Relaxed structures: amorphous Ge32S38Te18Se12

A learned potential made each cell by melting and quenching, and DFT then relaxed it at 0 K.

A cell of the glass, with its volume free (32 Ge, 38 S, 12 Se and 18 Te atoms), relaxed in r2SCAN+rVV10:
100
Lattice="14.359 0 0 0 14.359 0 0 0 14.359" pbc="T T T"
S 3.612 9.566 0.038
Ge 10.776 12.128 0.195
Ge 7.172 10.854 0.307
S 0.133 0.336 0.538
Ge 4.816 11.301 0.717
Se 11.823 2.517 0.848
S 7.79 8.829 0.803
Ge 13.89 10.992 0.841
Se 4.626 2.91 0.879
S 2.963 6.387 1.045
Ge 6.94 3.446 1.137
S 9.836 5.975 1.412
Te 8.611 12.673 1.476
S 6.633 5.631 1.568
Ge 11.907 6.808 1.603
S 12.295 12.184 1.843
Ge 4.478 5.047 1.978
Ge 13.679 1.708 2.129
S 0.821 10.098 2.435
S 7.904 2.25 2.748
S 11.638 8.719 2.736
Se 13.11 5.121 2.777
Te 1.468 2.897 2.926
Te 4.575 11.552 3.317
Se 4.452 0.878 3.576
Te 4.624 8.716 3.746
Ge 13.582 9.23 3.75
Te 12.053 0.939 3.952
Te 7.318 8.311 4.232
Ge 6.569 1.568 4.436
Te 4.114 5.413 4.474
Ge 6.837 4.777 4.745
S 0.382 7.678 4.833
Te 1.342 13.267 4.779
S 7.752 14.074 4.829
Ge 13.225 6.006 4.98
S 12.794 10.785 5.173
Ge 0.913 2.805 5.434
Ge 3.351 0.393 5.612
Te 10.705 6.335 5.755
Te 13.804 0.598 6.037
S 6.422 2.898 6.164
S 14.356 4.582 6.401
S 10.46 13.068 6.396
S 10.019 2.255 6.475
Ge 8.92 0.297 6.602
Te 7.362 6.75 6.571
S 2.732 2.294 6.656
S 4.729 13.456 6.809
S 9.831 9.794 7.118
Ge 13.696 10.217 7.149
Te 1.89 10.628 7.234
Te 4.567 7.644 7.481
Ge 11.011 7.993 7.748
S 13.224 8.188 8.013
Ge 10.581 11.649 8.117
S 7.542 0.354 8.327
Ge 10.128 2.699 8.659
Se 12.853 11.786 8.713
Se 4.419 5.458 8.769
Te 2.112 8.37 8.779
S 11.787 4.175 8.923
Ge 4.228 13.797 8.959
Se 1.883 13.825 9.341
Se 8.354 3.937 9.614
S 4.746 1.501 9.667
S 10.769 0.88 9.825
Se 1.378 3.499 9.896
Se 10.006 7.524 9.86
S 9.352 11.919 9.957
S 5.347 12.154 9.988
Ge 8.878 14.094 9.981
Ge 2.617 1.521 10.311
Ge 10.283 5.204 10.252
Ge 4.486 6.409 10.934
Te 5.863 8.566 11.144
S 13.235 1.794 11.741
S 7.68 0.26 11.78
S 2.424 7.158 11.798
Te 0.2 9.868 11.79
Ge 6.25 12.902 11.944
Ge 3.32 9.604 12.043
Ge 0.779 2.874 12.111
S 4.587 4.68 12.408
Se 11.184 4.653 12.368
S 7.43 11.07 12.413
S 2.415 1.432 12.528
S 8.066 6.568 12.492
S 11.317 13.635 12.936
Te 0.739 12.189 13.219
Se 10.641 10.081 13.335
Ge 2.756 5.542 13.365
Ge 12.664 0.871 13.691
S 0.814 4.417 13.692
Ge 9.321 5.246 13.686
Ge 12.852 9.362 13.729
Te 4.631 13.598 13.831
S 8.398 3.17 13.867
Ge 6.292 7.456 13.85
S 13.075 7.169 14.092

A cell of the glass, with its volume free (32 Ge, 38 S, 12 Se and 18 Te atoms), relaxed in r2SCAN+rVV10:
100
Lattice="14.4742 0 0 0 14.4742 0 0 0 14.4742" pbc="T T T"
Te 6.201 1.276 0.132
Se 2.314 1.933 0.347
Te 12.115 4.626 0.302
S 13.178 1.278 0.369
Ge 1.647 12.457 0.781
S 3.8 13.024 0.78
Se 1.33 10.129 0.953
Te 5.989 10.229 1.64
Te 6.99 4.624 1.889
Ge 11.495 12.5 1.859
Se 9.196 11.923 2.043
Te 0.638 6.508 2.073
S 0.572 13.111 2.63
Te 11.121 5.161 2.708
Se 4.074 7.675 2.669
S 12.345 10.551 2.65
Te 7.978 8.749 2.826
Ge 0.051 10.914 2.822
Ge 6.24 6.849 3.084
Te 12.131 14.444 3.435
S 3.729 3.927 3.478
Ge 2.698 5.938 3.564
Ge 5.626 1.134 3.761
Te 13.181 6.759 3.926
Te 9.594 0.786 4.241
Ge 8.81 12.781 4.205
Te 6.14 12.81 4.406
S 0.961 9.854 4.57
S 3.575 0.685 4.861
Ge 2.924 2.755 5.23
S 0.721 2.979 5.167
S 6.242 6.089 5.312
S 9.849 11.346 5.51
S 2.317 6.572 5.683
Se 7.011 1.861 5.842
S 0.903 13.1 6.33
Ge 0.396 10.978 6.428
Ge 4.208 5.779 6.512
S 6.63 9.893 6.452
Ge 6.535 14.201 6.598
Te 12.432 0.87 6.749
Ge 6.728 7.776 6.932
S 12.742 10.659 7.068
Ge 0.131 2.191 7.194
Se 3.917 3.591 7.256
S 10.286 4.029 7.258
Te 12.795 8.283 7.414
Ge 8.696 10.794 7.449
S 8.832 7.279 7.478
S 8.342 13.315 7.729
S 1.727 10.089 8.032
S 4.915 7.169 8.106
S 1.825 1.289 8.27
S 5.08 13.992 8.29
Ge 11.808 2.759 8.373
S 13.751 3.865 8.475
Ge 9.037 5.303 8.582
Ge 1.507 13.481 8.587
S 7.117 4.18 8.777
Ge 0.367 8.585 8.951
S 1.349 6.59 9.265
Ge 6.899 13.483 9.507
Te 13.496 13.048 9.8
Se 6.651 11.274 10.33
S 11.125 2.038 10.368
S 10.136 5.668 10.491
Ge 6.406 5.178 10.637
S 9.963 9.171 10.598
S 7.395 0.812 10.714
S 6.893 7.366 10.656
S 4.196 4.965 10.759
Te 3.816 9.026 10.789
Se 10.109 12.828 10.902
Ge 12.827 0.673 11.082
S 14.399 9.048 11.118
Ge 0.522 6.895 11.33
Ge 8.982 7.334 11.438
Ge 8.796 10.921 11.367
Ge 2.288 12.46 11.428
Se 0.265 2.043 11.502
S 13.164 5.674 11.59
Se 3.714 14.455 11.592
Ge 3.811 6.756 12.049
Ge 8.676 14.237 12.251
Se 7.335 3.981 12.45
S 1.843 6.308 13.006
Te 3.862 10.618 13.025
Te 12.194 7.048 13.3
S 0.703 13.214 13.322
Ge 11.876 0.163 13.376
S 9.901 1.246 13.419
S 8.516 10.748 13.53
Ge 0.538 1.059 13.596
Ge 6.467 9.413 13.564
Se 8.76 7.285 13.834
Ge 3.92 0.404 13.899
Ge 6.953 5.697 14.006
S 4.934 6.696 13.998
Te 7.107 13.168 13.989
S 11.787 12.499 14.085

A cell of the glass, with its volume free (32 Ge, 38 S, 12 Se and 18 Te atoms), relaxed in r2SCAN+rVV10:
100
Lattice="14.6907 0 0 0 14.6907 0 0 0 14.6907" pbc="T T T"
Te 11.102 1.43 0.068
Se 3.381 6.876 0.253
Ge 13.161 2.965 0.572
Te 9.253 10.071 0.872
Te 2.495 4.695 1.221
S 13.04 5.009 1.239
Se 5.393 9.761 1.433
S 7.204 6.292 1.487
S 7.603 3.04 1.594
Se 0.219 1.717 1.701
S 12.944 10.818 1.728
Te 6.388 14.054 1.7
Ge 5.163 7.354 1.755
Te 10.49 0.167 2.401
Se 2.662 13.67 2.607
Ge 8.101 1.161 2.692
Ge 11.067 9.999 2.694
Ge 7.377 10.209 2.671
Ge 0.209 4.911 2.772
S 0.324 7.257 2.836
S 11.265 7.778 2.929
Ge 7.83 4.752 3.027
S 1.607 10.318 2.987
Ge 4.595 0.06 3.395
S 4.395 2.281 3.357
S 10.066 4.593 3.438
Ge 14.221 10.919 3.541
S 4.132 6.969 3.697
Ge 13.214 7.611 4.011
S 14.103 13.134 4.023
Te 8.118 12.337 4.079
Se 7.669 8.496 4.297
Ge 1.523 13.515 4.686
S 7.754 1.39 4.892
Ge 5.915 2.688 4.94
S 6.615 4.794 4.888
Ge 5.41 8.289 4.922
S 4.714 10.411 4.944
Ge 2.523 10.191 5.017
Te 10.362 11.033 4.997
S 13.425 9.597 5.174
S 5.008 13.886 5.433
Ge 10.735 5.231 5.481
Se 13.043 5.763 5.525
S 1.644 0.754 5.822
S 1.902 8.376 6.15
S 1.98 11.97 6.242
Se 9.542 7.097 6.292
Ge 3.732 0.527 6.673
S 10.564 3.366 6.751
Se 4.769 2.638 7.002
S 5.463 7.434 6.988
Te 11.878 0.081 7.263
Te 13.427 12.557 7.273
Ge 3.485 8.179 7.732
Te 6.224 11.477 7.98
S 7.668 4.814 8.482
Ge 9.201 6.424 8.495
S 3.432 14.313 8.687
Ge 11.262 3.812 8.834
S 2.427 6.481 8.771
S 11.908 9.175 8.815
Se 7.232 0.364 9.206
Ge 12.238 11.363 9.193
S 13.354 3.199 9.306
Te 3.992 10.214 9.305
Ge 5.438 13.514 9.31
Ge 13.026 0.988 9.437
S 8.269 8.257 9.397
S 11.143 5.926 9.496
Te 9.787 12.044 9.896
S 0.327 0.118 10.006
Ge 10.051 9.409 10.065
S 10.034 2.525 10.176
S 4.543 2.907 10.274
Ge 8.164 3.742 10.374
S 5.398 6.57 10.598
Ge 6.533 1.988 10.791
Ge 3.12 6.606 10.881
S 11.918 0.164 11.249
Se 13.489 11.39 11.317
Ge 13.844 13.785 11.609
Ge 5.521 8.9 11.741
Te 4.77 12.811 11.78
S 2.109 4.906 11.926
S 8.532 5.202 12.028
Te 2.709 8.84 12.046
Ge 3.751 3.445 12.298
Se 10.438 9.182 12.357
Te 7.054 11.502 12.38
Ge 11.024 11.576 12.44
Ge 6.462 5.862 12.521
S 14.045 2.81 13.141
Te 8.577 13.901 13.168
Te 6.802 1.222 13.292
Te 3.099 1.16 13.351
S 6.626 7.777 13.535
S 5.401 4.209 13.614
Se 14.685 13.675 13.779
Ge 0.642 1.301 14.101

A cell of the glass, with its volume free (32 Ge, 38 S, 12 Se and 18 Te atoms), relaxed in r2SCAN+rVV10:
100
Lattice="14.4293 0 0 0 14.4293 0 0 0 14.4293" pbc="T T T"
S 6.508 11.361 0.099
Se 7.217 0.756 0.188
Ge 13.224 7.484 0.416
Ge 5.583 6.674 0.6
Te 12.95 10.054 0.565
S 3.989 8.419 0.683
Se 0.787 6.43 1.022
Te 4.797 4.357 1.399
Ge 7.076 13.153 1.351
S 11.58 6.748 1.741
Te 7.665 7.72 1.665
Ge 5.399 1.347 1.848
Ge 11.953 4.562 1.812
Te 1.016 12.669 2.536
Te 9.394 13.011 2.47
Te 13.084 14.059 2.479
S 10.081 3.709 2.731
S 5.408 13.622 2.753
Ge 3.868 8.754 2.906
S 3.814 11.005 2.963
Te 12.308 10.157 3.242
Se 13.476 3.647 3.398
Te 9.595 10.41 3.457
Se 2.856 1.685 3.742
S 2.056 7.762 3.742
Ge 6.067 4.718 3.811
Te 7.178 2.163 3.871
Te 6.18 8.174 3.958
Ge 11.42 3.274 4.51
S 9.618 7.132 4.5
Ge 1.919 14.071 4.528
Ge 8.543 5.006 5.148
S 13.466 6.816 5.078
Ge 4.364 11.363 5.105
Ge 12.835 14.021 5.062
S 4.204 4.632 5.271
Se 6.674 11.807 5.552
Ge 3.912 2.479 5.739
Se 0.522 10.379 5.67
Te 10.857 1.093 5.753
Ge 11.335 6.852 5.822
Ge 2.093 8.646 5.803
S 0.308 0.34 5.932
S 3.241 13.023 6.031
Te 6.129 1.246 6.203
S 4.167 9.396 6.225
Se 0.264 3.731 6.509
Se 10.924 4.583 6.552
Te 11.991 12.076 6.575
Ge 14.349 6.032 6.969
Ge 5.642 6.737 7.039
S 11.359 8.706 7.071
Te 7.826 8.627 7.276
Se 7.291 5.038 7.406
S 1.86 7.077 7.371
S 3.01 1.658 7.658
Ge 6.853 11.031 7.812
Ge 14.214 11.273 7.754
Ge 1.196 2.716 8.436
Se 8.554 12.433 8.715
S 1.215 12.737 8.719
S 13.082 6.009 8.822
S 4.936 11.335 8.91
Ge 12.255 8.097 9.01
Te 8.901 6.894 9.236
S 13.914 1.501 9.318
Te 4.304 7.633 9.737
Te 14.151 9.664 9.754
S 1.757 4.217 9.989
Ge 14.329 13.89 10.128
S 12.358 12.819 10.264
S 10.547 8.259 10.439
S 3.442 0.811 10.526
S 9.599 1.003 10.478
Ge 5.25 9.91 10.609
S 11.603 3.944 11.009
Ge 7.935 12.026 10.977
Ge 3.136 2.939 11.224
S 5.156 3.9 11.167
S 7.388 9.862 11.232
S 6.293 13.458 11.48
Ge 10.865 13.904 11.526
Ge 4.594 5.986 11.774
Ge 10.364 2.402 12.075
S 3.876 10.687 12.172
S 0.642 13.557 12.229
S 9.692 12.165 12.33
Ge 2.511 0.305 12.489
S 12.964 7.072 12.612
Ge 11.697 5.26 12.817
S 6.266 6.908 12.9
S 2.805 5.697 13.012
Ge 5.165 12.324 13.037
Se 9.447 5.92 13.11
Se 11.73 0.819 13.237
S 2.238 2.411 13.21
Te 8.652 3.555 13.695
Ge 1.925 7.74 13.711
S 3.696 13.664 14.069
S 12.618 3.807 14.278

A cell of the glass, with its volume free (32 Ge, 38 S, 12 Se and 18 Te atoms), relaxed in r2SCAN+rVV10:
100
Lattice="14.5811 0 0 0 14.5811 0 0 0 14.5811" pbc="T T T"
S 6.28 5.608 0.056
S 3.39 0.481 0.356
S 13.856 1.635 0.403
Ge 11.165 6.104 0.49
Se 0.736 12.93 0.467
S 11.097 3.832 0.58
Ge 4.385 4.637 0.76
Se 5.239 9.071 0.91
Ge 14.381 10.777 0.942
Ge 4.974 13.659 1.027
S 1.294 9.186 1.071
S 11.576 13.382 1.101
S 12.806 6.993 1.632
S 2.956 6.078 1.677
S 10.034 10.515 1.681
Ge 6.472 2.198 1.818
Se 9.321 6.923 1.823
Ge 7.495 5.478 1.914
S 3.604 12.216 2.073
S 4.598 3.208 2.449
S 8.208 3.422 2.507
Ge 4.512 7.427 2.521
Ge 13.686 5.03 2.574
Se 6.482 14.567 2.673
Ge 4.832 10.517 2.845
Ge 11.49 11.585 3.012
Se 13.623 10.665 3.207
S 6.264 6.455 3.539
Se 0.428 6.558 4.049
Se 3.536 8.931 4.075
Te 6.895 11.411 4.104
S 0.987 2.767 4.174
Te 11.619 4.594 4.396
Te 1.397 13.493 5.06
Ge 1.241 4.743 5.234
Te 10.419 12.162 5.226
Te 7.642 9.007 5.277
Se 3.468 5.426 5.616
Ge 1.834 1.316 5.655
S 4.095 1.484 5.658
S 6.679 3.662 5.848
S 8.909 6.164 5.943
S 11.528 8.294 6.053
Te 12.293 1.588 6.399
Ge 4.531 3.506 6.444
Ge 12.732 4.108 6.625
Te 12.754 12.063 6.736
S 0.275 4.587 7.222
Ge 7.311 5.283 7.207
Se 0.254 8.569 7.345
Ge 10.458 6.884 7.43
Ge 12.668 9.554 7.523
Ge 2.389 13.261 7.647
Te 3.856 10.213 7.689
Te 8.145 10.278 7.742
S 5.872 6.827 7.892
Te 1.471 1.347 8.298
Ge 1.44 10.134 8.641
S 0.486 12.141 8.652
Te 13.369 0.724 8.751
Se 4.414 3.35 8.801
Te 11.804 5.226 8.817
S 8.247 4.281 8.972
Ge 9.476 8.415 9.046
Ge 4.709 5.606 9.394
Te 9.112 1.446 9.479
S 2.688 6.489 9.634
Se 10.438 13.834 9.781
Te 11.653 9.51 9.954
Ge 4.703 10.918 10.054
Te 6.856 12.346 10.145
Ge 7.82 5.448 10.793
S 8.35 7.638 10.841
S 1.427 9.61 10.834
Ge 3.059 8.106 11.133
S 5.115 8.991 11.103
S 3.368 12.243 11.312
Se 4.763 1.048 11.398
S 5.674 5.452 11.404
Ge 10.014 2.513 11.671
S 12.22 2.893 11.653
Ge 5.218 13.357 11.905
Ge 10.686 13.791 12.133
S 12.916 13.695 12.307
S 8.779 4.246 12.444
Te 11.263 6.89 12.59
Te 13.968 7.194 12.57
S 9.754 11.863 12.843
S 9.706 0.882 13.222
S 2.788 7.42 13.202
S 3.442 3.716 13.54
Ge 4.584 1.806 13.597
Te 0.292 4.773 13.587
Ge 12.783 3.289 13.796
S 12.865 10.261 13.937
S 6.145 12.809 13.895
Ge 2.925 9.671 14.03
S 6.691 2.039 14.197
Ge 13.383 14.124 14.443
Ge 11.097 11.448 14.547

A cell of the glass, with its volume free (32 Ge, 38 S, 12 Se and 18 Te atoms), relaxed in r2SCAN+rVV10:
100
Lattice="14.2119 0 0 0 14.2119 0 0 0 14.2119" pbc="T T T"
Ge 10.391 6.877 0.044
Ge 7.916 7.163 0.006
Ge 2.211 12.867 0.458
Se 5.966 13.565 0.527
S 11.174 4.963 0.916
Te 4.108 4.259 1.025
Te 11.416 9.094 1.124
S 13.366 1.69 1.256
S 1.67 4.232 1.383
S 3.146 11.047 1.422
S 13.991 7.209 1.736
S 6.678 7.958 1.711
S 2.4 0.349 1.899
Ge 7.226 10.149 1.903
Ge 5.232 11.783 1.948
Te 10.564 13.576 1.88
S 8.528 2.829 2.486
S 0.054 10.438 2.621
Ge 0.267 0.347 2.67
Ge 1.371 6.024 2.671
Ge 10.131 4.376 2.791
Se 3.428 7.163 2.842
Ge 10.036 1.436 3.405
Ge 13.009 8.571 3.417
Ge 13.688 12.276 3.641
S 9.641 6.278 3.847
S 11.564 3.023 3.861
Te 8.715 10.228 4.134
Ge 10.135 12.447 4.137
Te 5.351 13.087 4.173
S 6.307 5.327 4.258
S 0.28 1.633 4.52
S 3.209 3.49 4.662
S 0.396 5.696 4.661
Se 5.415 9.051 4.999
S 1.416 12.611 4.996
Ge 3.352 7.882 5.102
S 12.085 11.934 5.192
Se 9.311 0.17 5.297
S 6.372 1.879 5.268
Ge 8.191 5.593 5.442
Ge 5.238 3.793 5.494
S 1.499 9.037 5.664
Ge 4.778 11.184 5.793
Ge 2.012 4.876 5.956
Ge 1.199 0.41 6.168
Ge 2.385 10.975 6.271
Se 9.26 3.808 6.588
S 3.467 6.374 6.757
S 7.687 7.215 6.869
Se 3.257 0.81 7.126
Ge 7.268 2.64 7.178
Se 0.551 4.003 7.59
S 5.605 4.043 7.697
Te 11.455 6.356 7.85
Te 10.078 10.159 7.774
S 14.086 0.323 7.898
Te 5.92 11.812 8.005
Te 12.444 8.932 8.387
S 1.93 11.464 8.383
Te 8.302 0.703 8.558
Ge 9.024 6.875 8.661
Ge 1.843 0.546 9.216
Ge 3.908 10.952 9.357
Te 11.105 13.287 9.449
S 4.115 8.725 9.548
Te 2.029 3.566 9.586
Se 8.799 9.026 9.688
S 0.744 7.191 9.784
S 8.318 5.075 9.875
Te 13.322 11.834 10.141
S 4.784 1.279 10.383
S 10.712 2.858 10.531
Ge 6.889 0.62 10.704
Ge 2.344 8.262 10.87
Ge 11.728 1.007 11.089
S 5.067 4.828 11.131
S 7.247 12.654 11.08
Ge 0.913 5.563 11.458
S 13.93 1.302 11.687
Te 12.479 4.356 11.684
Ge 7.089 5.626 11.669
Te 11.169 6.724 11.742
S 1.549 10.227 11.707
Ge 3.436 11.472 11.727
Ge 5.227 2.796 11.998
S 7.144 7.794 12.181
Te 11.788 10.738 12.172
Se 7.435 2.016 12.523
S 3.035 13.458 12.629
Se 2.698 6.868 12.689
S 5.043 10.348 12.796
S 11.108 0.292 13.147
Ge 6.559 11.962 13.096
Ge 13.283 0.395 13.643
S 3.779 2.442 13.649
Te 13.599 9.113 13.58
Se 7.536 4.804 13.885
Te 8.637 10.734 14.005
Se 14.118 12.43 14.165
